Relaxed crystal structures

Ba16Zr3Ti12ReO48 (R3m), relaxed in r2SCAN:
{"group": "R3m", "cell": {"a": 11.467, "c": 28.157}, "sites": [["Ba", "3a", 0, 0, 0], ["Ba", "3a", 0, 0, 0.248], ["Ba", "3a", 0, 0, 0.499], ["Ba", "3a", 0, 0, 0.749], ["Ba", "9b", 0.1652, 0.8348, 0.0823], ["Ba", "9b", 0.1664, 0.8336, 0.332], ["Ba", "9b", 0.1665, 0.8335, 0.582], ["Ba", "9b", 0.1676, 0.8324, 0.8315], ["Zr", "3a", 0, 0, 0.375], ["Zr", "3a", 0, 0, 0.6249], ["Zr", "3a", 0, 0, 0.875], ["Ti", "9b", 0.1699, 0.8301, 0.2036], ["Ti", "9b", 0.1709, 0.8291, 0.4538], ["Ti", "9b", 0.1713, 0.8287, 0.7043], ["Ti", "9b", 0.171, 0.829, 0.9537], ["Re", "3a", 0, 0, 0.1254], ["O", "9b", 0.0833, 0.9167, 0.1673], ["O", "9b", 0.0856, 0.9144, 0.4195], ["O", "9b", 0.0859, 0.9141, 0.6691], ["O", "9b", 0.0857, 0.9143, 0.9195], ["O", "9b", 0.2464, 0.7536, 0.2494], ["O", "9b", 0.2466, 0.7534, 0.5], ["O", "9b", 0.2466, 0.7534, 1], ["O", "9b", 0.2497, 0.7503, 0.7505], ["O", "18c", 0.0852, 0.413, 0.1686], ["O", "18c", 0.0858, 0.4142, 0.6688], ["O", "18c", 0.0857, 0.4148, 0.4187], ["O", "18c", 0.0868, 0.4156, 0.9183]]}

Ba16Zr3Ti12RuO48 (P1), relaxed in r2SCAN:
{"group": "P1", "cell": {"a": 11.469, "b": 11.473, "c": 11.473, "alpha": 90.06, "beta": 119.91, "gamma": 120.03}, "sites": [["Ba", "1a", 0.2493, 0.2503, 0.2484], ["Ba", "1a", 0.7538, 0.7499, 0.2506], ["Ba", "1a", 0.2473, -0.0042, 0.4964], ["Ba", "1a", 0.2468, 0.7487, 0.2482], ["Ba", "1a", 0.7527, 0.0028, 0.4972], ["Ba", "1a", 0.2473, 0.503, 0.4963], ["Ba", "1a", 0.7525, 0.7513, 0.7499], ["Ba", "1a", 0.7546, 0.5034, 0.4979], ["Ba", "1a", 0.2467, 0.7487, 0.7428], ["Ba", "1a", 0.7504, 0.2521, 0.7488], ["Ba", "1a", 0.2508, 0.5015, 0.9981], ["Ba", "1a", 0.2504, 0.2508, 0.7465], ["Ba", "1a", 0.7564, 0.5044, 1.0028], ["Ba", "1a", 0.2505, 0.0009, 0.9979], ["Ba", "1a", 0.7561, 0.257, 0.2518], ["Ba", "1a", 0.7515, 0.0021, 1.0002], ["Ru", "1a", -0.0026, 0.6264, 0.3701], ["Zr", "1a", 0.4983, 0.3763, 0.6206], ["Zr", "1a", -0.0004, 0.127, 0.8715], ["Zr", "1a", 0.4982, 0.8763, 0.1205], ["Ti", "1a", 0.0114, 0.8753, 0.1238], ["Ti", "1a", -0.0009, 0.114, 0.3717], ["Ti", "1a", 0.5113, 0.1254, 0.3845], ["Ti", "1a", 0.5115, 0.6394, 0.3843], ["Ti", "1a", 0.5031, 0.8779, 0.6344], ["Ti", "1a", 0.0114, 0.8749, 0.6321], ["Ti", "1a", 0.0116, 0.3787, 0.6205], ["Ti", "1a", -0.0009, 0.6144, 0.8714], ["Ti", "1a", 0.5121, 0.6258, 0.8849], ["Ti", "1a", 0.512, 0.1397, 0.8846], ["Ti", "1a", 0.4979, 0.3753, 0.1324], ["Ti", "1a", 0.0113, 0.3783, 0.1354], ["O", "1a", -0.004, 0.4992, 0.4973], ["O", "1a", -0.0039, 0.7535, 0.2428], ["O", "1a", -0.0038, 0.0048, 0.4909], ["O", "1a", 0.4948, 0.0016, 0.4891], ["O", "1a", -0.0038, 0.0048, 0.2485], ["O", "1a", 0.2392, -0.0017, 0.2416], ["O", "1a", -0.0034, 0.2553, 0.499], ["O", "1a", 0.739, 0.2478, 0.4919], ["O", "1a", -0.0043, 0.7526, 0.496], ["O", "1a", 0.2375, 0.7459, 0.4885], ["O", "1a", 0.4941, 0.2464, 0.4875], ["O", "1a", 0.2381, 0.2497, 0.4905], ["O", "1a", 0.4944, 0.2441, 0.7454], ["O", "1a", 0.4946, 0.5032, 0.4869], ["O", "1a", 0.4943, 0.7537, 0.7365], ["O", "1a", -0.0036, 0.7555, 0.7414], ["O", "1a", 0.4948, 0.7475, 0.4889], ["O", "1a", 0.7393, 0.7476, 0.4898], ["O", "1a", 0.4943, -0.0054, 0.7364], ["O", "1a", 0.2391, -0.0032, 0.7395], ["O", "1a", 0.4947, 0.5058, 0.7464], ["O", "1a", 0.7548, 0.5079, 0.7489], ["O", "1a", -0.0042, -0.0029, 0.7389], ["O", "1a", 0.7374, -0.0042, 0.738], ["O", "1a", -0.0041, -0.0022, 0.9995], ["O", "1a", -0.0042, 0.2559, 0.741], ["O", "1a", -0.0037, 0.5053, 0.991], ["O", "1a", 0.4999, 0.5044, 0.9917], ["O", "1a", -0.0038, 0.5051, 0.7485], ["O", "1a", 0.2394, 0.4984, 0.7416], ["O", "1a", -0.0034, 0.7558, 0.9988], ["O", "1a", 0.7398, 0.7487, 0.9918], ["O", "1a", -0.0045, 0.2553, 0.9973], ["O", "1a", 0.2581, 0.2561, 0.9981], ["O", "1a", 0.4944, 0.7467, 0.9874], ["O", "1a", 0.2382, 0.7496, 0.9905], ["O", "1a", 0.4947, 0.7443, 0.2455], ["O", "1a", 0.4946, 0.0031, 0.9867], ["O", "1a", 0.4997, 0.2563, 0.2397], ["O", "1a", -0.0035, 0.2552, 0.2409], ["O", "1a", 0.4999, 0.2497, 0.9915], ["O", "1a", 0.7396, 0.2472, 0.9894], ["O", "1a", 0.4997, 0.4974, 0.2396], ["O", "1a", 0.2394, 0.497, 0.2395], ["O", "1a", 0.4946, 0.0057, 0.2463], ["O", "1a", 0.755, 0.0083, 0.249], ["O", "1a", -0.0038, 0.4986, 0.2415], ["O", "1a", 0.754, 0.5042, 0.2469]]}

Ba15YZr4Ti12O48 (Cm), relaxed in r2SCAN:
{"group": "Cm", "cell": {"a": 19.971, "b": 11.451, "c": 11.474, "beta": 125.04}, "sites": [["Ba", "2a", 0, 0, 0], ["Ba", "2a", 0.0004, 0, 0.5009], ["Ba", "2a", 0.2456, 0, 0.245], ["Ba", "2a", 0.25, 0, 0.7482], ["Ba", "2a", 0.5006, 0, 0.0007], ["Ba", "2a", 0.7495, 0, 0.25], ["Ba", "2a", 0.7498, 0, 0.7516], ["Ba", "4b", 0.0008, 0.2515, 0.75], ["Ba", "4b", 0.2496, 0.2492, 0.4997], ["Ba", "4b", 0.251, 0.2502, 0.0011], ["Ba", "4b", 0.4998, 0.249, 0.2517], ["Y", "2a", 0.4631, 0, 0.4457], ["Zr", "2a", 0.1252, 0, 0.8725], ["Zr", "2a", 0.377, 0, 0.627], ["Zr", "2a", 0.6263, 0, 0.3794], ["Zr", "2a", 0.8765, 0, 0.1253], ["Ti", "2a", 0.1251, 0, 0.3872], ["Ti", "2a", 0.3737, 0, 0.1135], ["Ti", "2a", 0.6254, 0, 0.8854], ["Ti", "2a", 0.876, 0, 0.6258], ["Ti", "4b", 0.1184, 0.2448, 0.1236], ["Ti", "4b", 0.1191, 0.2621, 0.6258], ["Ti", "4b", 0.3691, 0.2538, 0.3711], ["Ti", "4b", 0.3703, 0.2559, 0.8647], ["O", "2a", 0.0069, 0, 0.2539], ["O", "2a", 0.2497, 0, 0.4934], ["O", "2a", 0.2562, 0, 0.0047], ["O", "2a", 0.5003, 0, 0.2729], ["O", "2a", 0.5081, 0, 0.7518], ["O", "2a", 0.7499, 0, 0.998], ["O", "2a", 0.7576, 0, 0.5048], ["O", "2a", 0.9982, 0, 0.7476], ["O", "4b", 0.0064, 0.2514, 0.0043], ["O", "4b", 0.0074, 0.2614, 0.504], ["O", "4b", 0.1267, 0.1291, 0.2447], ["O", "4b", 0.1267, 0.1285, 0.7437], ["O", "4b", 0.1266, 0.3731, 0.2463], ["O", "4b", 0.1276, 0.1211, 0.4957], ["O", "4b", 0.1282, 0.1307, 0.0037], ["O", "4b", 0.1279, 0.3788, 0.9976], ["O", "4b", 0.1306, 0.3722, 0.7522], ["O", "4b", 0.1345, 0.3684, 0.5114], ["O", "4b", 0.2568, 0.2498, 0.2573], ["O", "4b", 0.2585, 0.247, 0.7592], ["O", "4b", 0.3773, 0.3721, 0.7548], ["O", "4b", 0.3792, 0.3692, 0.5008], ["O", "4b", 0.3795, 0.3702, 0.0007], ["O", "4b", 0.3802, 0.1191, 0.2612], ["O", "4b", 0.3795, 0.1282, 0.7559], ["O", "4b", 0.3797, 0.3694, 0.2575], ["O", "4b", 0.3808, 0.121, 0.0107], ["O", "4b", 0.3855, 0.1204, 0.4973]]}

Ba16Zr3Ti12RuO48 (P1), relaxed in HSEsol:
{"group": "P1", "cell": {"a": 11.329, "b": 11.326, "c": 11.327, "alpha": 90.05, "beta": 120.03, "gamma": 119.91}, "sites": [["Ba", "1a", 0.2493, 0.2503, 0.2484], ["Ba", "1a", 0.7515, 0.7484, 0.2504], ["Ba", "1a", 0.2455, -0.0041, 0.497], ["Ba", "1a", 0.2474, 0.7478, 0.2512], ["Ba", "1a", 0.7476, -0.0012, 0.4984], ["Ba", "1a", 0.2465, 0.5017, 0.4957], ["Ba", "1a", 0.7491, 0.7502, 0.748], ["Ba", "1a", 0.752, 0.5018, 0.4957], ["Ba", "1a", 0.2455, 0.7484, 0.7428], ["Ba", "1a", 0.7481, 0.2503, 0.7491], ["Ba", "1a", 0.2492, 0.5012, 0.999], ["Ba", "1a", 0.2514, 0.2499, 0.7497], ["Ba", "1a", 0.7513, 0.5007, 1.004], ["Ba", "1a", 0.2502, 0.0001, 0.9978], ["Ba", "1a", 0.7528, 0.2555, 0.2499], ["Ba", "1a", 0.7482, 0.0006, 0.9974], ["Ru", "1a", 0.0021, 0.6284, 0.3734], ["Zr", "1a", 0.5017, 0.3777, 0.6235], ["Zr", "1a", 0.0013, 0.1267, 0.874], ["Zr", "1a", 0.5016, 0.8776, 0.1234], ["Ti", "1a", -0.0105, 0.8764, 0.123], ["Ti", "1a", 0.001, 0.1274, 0.3856], ["Ti", "1a", 0.4878, 0.1142, 0.3729], ["Ti", "1a", 0.4896, 0.6156, 0.3623], ["Ti", "1a", 0.4971, 0.8641, 0.6222], ["Ti", "1a", -0.0106, 0.8636, 0.6216], ["Ti", "1a", -0.0099, 0.3748, 0.6245], ["Ti", "1a", 0.001, 0.6272, 0.8858], ["Ti", "1a", 0.4878, 0.6145, 0.8726], ["Ti", "1a", 0.489, 0.1153, 0.8619], ["Ti", "1a", 0.5044, 0.3676, 0.1259], ["Ti", "1a", -0.0104, 0.3673, 0.1253], ["O", "1a", 0.0032, 0.5082, 0.4927], ["O", "1a", 0.0032, 0.7501, 0.2512], ["O", "1a", 0.0035, 0.0075, 0.4947], ["O", "1a", 0.5026, 0.0081, 0.4958], ["O", "1a", 0.0038, -0.0022, 0.2449], ["O", "1a", 0.2581, 0.004, 0.251], ["O", "1a", 0.0044, 0.2527, 0.4946], ["O", "1a", 0.7623, 0.2588, 0.5001], ["O", "1a", 0.0027, 0.7566, 0.4993], ["O", "1a", 0.256, 0.7569, 0.5], ["O", "1a", 0.5055, 0.252, 0.4934], ["O", "1a", 0.2443, 0.249, 0.4907], ["O", "1a", 0.5051, 0.2526, 0.7553], ["O", "1a", 0.5049, 0.511, 0.4963], ["O", "1a", 0.5024, 0.7583, 0.7452], ["O", "1a", 0.0031, 0.7571, 0.7439], ["O", "1a", 0.5029, 0.7585, 0.5023], ["O", "1a", 0.7594, 0.7585, 0.5021], ["O", "1a", 0.5022, 0.0079, 0.7514], ["O", "1a", 0.2591, 0.0079, 0.7514], ["O", "1a", 0.5057, 0.5112, 0.7527], ["O", "1a", 0.7624, 0.5082, 0.7497], ["O", "1a", 0.0044, 0.0011, 0.7438], ["O", "1a", 0.7435, 0.0015, 0.7443], ["O", "1a", 0.0038, -0.0025, 1.0032], ["O", "1a", 0.0036, 0.2582, 0.7426], ["O", "1a", 0.0036, 0.507, 0.9945], ["O", "1a", 0.5018, 0.508, 0.995], ["O", "1a", 0.0042, 0.5005, 0.7418], ["O", "1a", 0.2578, 0.5063, 0.7481], ["O", "1a", 0.0042, 0.7499, 0.9969], ["O", "1a", 0.7618, 0.7558, 1.0029], ["O", "1a", 0.0042, 0.2601, 1.0025], ["O", "1a", 0.2613, 0.2603, 1.0029], ["O", "1a", 0.5051, 0.752, 0.9932], ["O", "1a", 0.2442, 0.7491, 0.9905], ["O", "1a", 0.5048, 0.7524, 0.2549], ["O", "1a", 0.5051, 0.0113, 0.9965], ["O", "1a", 0.5027, 0.2583, 0.2454], ["O", "1a", 0.0032, 0.2571, 0.2442], ["O", "1a", 0.5024, 0.2582, 1.0019], ["O", "1a", 0.7596, 0.2581, 1.0019], ["O", "1a", 0.5027, 0.5083, 0.2517], ["O", "1a", 0.2595, 0.5084, 0.2519], ["O", "1a", 0.5057, 0.0111, 0.2528], ["O", "1a", 0.7623, 0.0082, 0.2499], ["O", "1a", 0.0032, 0.5027, 0.2459], ["O", "1a", 0.7484, 0.5032, 0.2463]]}

Ba15HfZr4Ti12O48 (P1), relaxed in r2SCAN:
{"group": "P1", "cell": {"a": 11.44, "b": 11.534, "c": 11.536, "alpha": 90.97, "beta": 119.92, "gamma": 119.4}, "sites": [["Hf", "1a", 0.2009, 0.1665, 0.2726], ["Ba", "1a", 0.7504, 0.7495, 0.2499], ["Ba", "1a", 0.2526, -0.0091, 0.5124], ["Ba", "1a", 0.2547, 0.7524, 0.2513], ["Ba", "1a", 0.7474, -0.0022, 0.504], ["Ba", "1a", 0.2523, 0.5012, 0.4965], ["Ba", "1a", 0.7471, 0.7495, 0.743], ["Ba", "1a", 0.7457, 0.5016, 0.4938], ["Ba", "1a", 0.2513, 0.7535, 0.7485], ["Ba", "1a", 0.7488, 0.2484, 0.7507], ["Ba", "1a", 0.2567, 0.5049, 1.0018], ["Ba", "1a", 0.2547, 0.2485, 0.7528], ["Ba", "1a", 0.7454, 0.4902, 0.9953], ["Ba", "1a", 0.2524, 0.0054, 0.9987], ["Ba", "1a", 0.7461, 0.2516, 0.2457], ["Ba", "1a", 0.7489, 0.0013, 0.9966], ["Zr", "1a", -0.002, 0.6196, 0.3721], ["Zr", "1a", 0.5002, 0.3782, 0.62], ["Zr", "1a", 0.0084, 0.1355, 0.8797], ["Zr", "1a", 0.4991, 0.8762, 0.1219], ["Ti", "1a", -0.0133, 0.8535, 0.1135], ["Ti", "1a", -0.0059, 0.1203, 0.3884], ["Ti", "1a", 0.5066, 0.1265, 0.3799], ["Ti", "1a", 0.504, 0.6281, 0.3751], ["Ti", "1a", 0.5011, 0.8669, 0.6321], ["Ti", "1a", -0.0005, 0.8674, 0.6326], ["Ti", "1a", 0.0025, 0.3791, 0.6265], ["Ti", "1a", 0.0017, 0.6157, 0.8722], ["Ti", "1a", 0.4889, 0.6154, 0.8724], ["Ti", "1a", 0.5088, 0.1301, 0.8813], ["Ti", "1a", 0.4971, 0.3753, 0.1346], ["Ti", "1a", 0.0253, 0.3765, 0.1354], ["O", "1a", -0.0014, 0.498, 0.501], ["O", "1a", -0.0027, 0.7479, 0.2347], ["O", "1a", -0.0003, 0.0111, 0.4981], ["O", "1a", 0.4981, 0.0171, 0.4922], ["O", "1a", 0.013, 0.002, 0.2601], ["O", "1a", 0.2399, 0.012, 0.2463], ["O", "1a", 0.0033, 0.2551, 0.4884], ["O", "1a", 0.7373, 0.2546, 0.4932], ["O", "1a", -0.0021, 0.7548, 0.4956], ["O", "1a", 0.2561, 0.7543, 0.4974], ["O", "1a", 0.4562, 0.2486, 0.4484], ["O", "1a", 0.2368, 0.2414, 0.4704], ["O", "1a", 0.4965, 0.2451, 0.7384], ["O", "1a", 0.5011, 0.515, 0.4941], ["O", "1a", 0.4997, 0.7531, 0.7408], ["O", "1a", -0.002, 0.7524, 0.7409], ["O", "1a", 0.5035, 0.7623, 0.4989], ["O", "1a", 0.7567, 0.7581, 0.4999], ["O", "1a", 0.4983, -0.0031, 0.7453], ["O", "1a", 0.2431, -0.0024, 0.7431], ["O", "1a", 0.496, 0.503, 0.7441], ["O", "1a", 0.7522, 0.5019, 0.7404], ["O", "1a", 0.0016, -0.0027, 0.7528], ["O", "1a", 0.7485, 0.0011, 0.75], ["O", "1a", 0.039, 0.0516, 1.0453], ["O", "1a", -0.0022, 0.2536, 0.7348], ["O", "1a", -0.0005, 0.5162, 0.9933], ["O", "1a", 0.5079, 0.5139, 0.9917], ["O", "1a", 0.0029, 0.5051, 0.7516], ["O", "1a", 0.2562, 0.5062, 0.7493], ["O", "1a", 0.0011, 0.7649, 0.993], ["O", "1a", 0.7604, 0.7636, 0.996], ["O", "1a", -0.0002, 0.2763, 0.9823], ["O", "1a", 0.2628, 0.267, 0.9895], ["O", "1a", 0.5034, 0.7534, 0.9918], ["O", "1a", 0.2438, 0.7523, 0.9924], ["O", "1a", 0.5064, 0.755, 0.2514], ["O", "1a", 0.4983, 0.0063, 0.9927], ["O", "1a", 0.4967, 0.2546, 0.2335], ["O", "1a", 0.037, 0.2481, 0.2303], ["O", "1a", 0.5, 0.2492, 0.9868], ["O", "1a", 0.7427, 0.2434, 0.9928], ["O", "1a", 0.5067, 0.5061, 0.2444], ["O", "1a", 0.2505, 0.512, 0.24], ["O", "1a", 0.4952, 0.0077, 0.2489], ["O", "1a", 0.7618, 0.013, 0.2468], ["O", "1a", -0.001, 0.4865, 0.2446], ["O", "1a", 0.7425, 0.4969, 0.2377]]}

Ba16Zr3Ti12MoO48 (Cm), relaxed in r2SCAN:
{"group": "Cm", "cell": {"a": 19.915, "b": 11.458, "c": 11.475, "beta": 125.17}, "sites": [["Ba", "2a", 0, 0, 0], ["Ba", "2a", 0.0004, 0, 0.4989], ["Ba", "2a", 0.2494, 0, 0.2501], ["Ba", "2a", 0.2506, 0, 0.7474], ["Ba", "2a", 0.4987, 0, 0.5005], ["Ba", "2a", 0.4997, 0, 0.9962], ["Ba", "2a", 0.7482, 0, 0.7473], ["Ba", "2a", 0.7499, 0, 0.2487], ["Ba", "4b", 0.0001, 0.2494, 0.2497], ["Ba", "4b", 0.2491, 0.2501, 0.9968], ["Ba", "4b", 0.2499, 0.2482, 0.4975], ["Ba", "4b", 0.4992, 0.2475, 0.7485], ["Zr", "2a", 0.1233, 0, 0.8719], ["Zr", "2a", 0.6232, 0, 0.3719], ["Zr", "2a", 0.8732, 0, 0.1224], ["Ti", "2a", 0.1253, 0, 0.3629], ["Ti", "2a", 0.3736, 0, 0.1353], ["Ti", "2a", 0.6217, 0, 0.859], ["Ti", "2a", 0.8736, 0, 0.6354], ["Ti", "4b", 0.1304, 0.2442, 0.6232], ["Ti", "4b", 0.1303, 0.2556, 0.1233], ["Ti", "4b", 0.3799, 0.2446, 0.8845], ["Ti", "4b", 0.3798, 0.2554, 0.3849], ["Mo", "2a", 0.3728, 0, 0.6222], ["O", "2a", 0.0014, 0, 0.2527], ["O", "2a", 0.2443, 0, 0.4944], ["O", "2a", 0.2516, 0, 0.9965], ["O", "2a", 0.4929, 0, 0.2381], ["O", "2a", 0.5017, 0, 0.7523], ["O", "2a", 0.7442, 0, 0.9953], ["O", "2a", 0.7516, 0, 0.4969], ["O", "2a", 0.9929, 0, 0.7384], ["O", "4b", 0.1214, 0.1274, 0.001], ["O", "4b", 0.1215, 0.131, 0.7427], ["O", "4b", 0.1212, 0.3725, 0.5008], ["O", "4b", 0.1224, 0.1217, 0.2513], ["O", "4b", 0.1215, 0.369, 0.2429], ["O", "4b", 0.1225, 0.1284, 0.5017], ["O", "4b", 0.1232, 0.3713, 0.0026], ["O", "4b", 0.1231, 0.3783, 0.7519], ["O", "4b", 0.244, 0.2476, 0.2429], ["O", "4b", 0.2441, 0.2509, 0.7414], ["O", "4b", 0.372, 0.1209, 0.2411], ["O", "4b", 0.3723, 0.1233, 0.4952], ["O", "4b", 0.3722, 0.1285, 0.9882], ["O", "4b", 0.3721, 0.3687, 0.2489], ["O", "4b", 0.3722, 0.3695, 0.4908], ["O", "4b", 0.3719, 0.3715, 0.9892], ["O", "4b", 0.372, 0.3778, 0.7401], ["O", "4b", 0.3727, 0.1251, 0.7437], ["O", "4b", 0.4932, 0.2478, 0.4921], ["O", "4b", 0.4932, 0.2512, 0.9908]]}
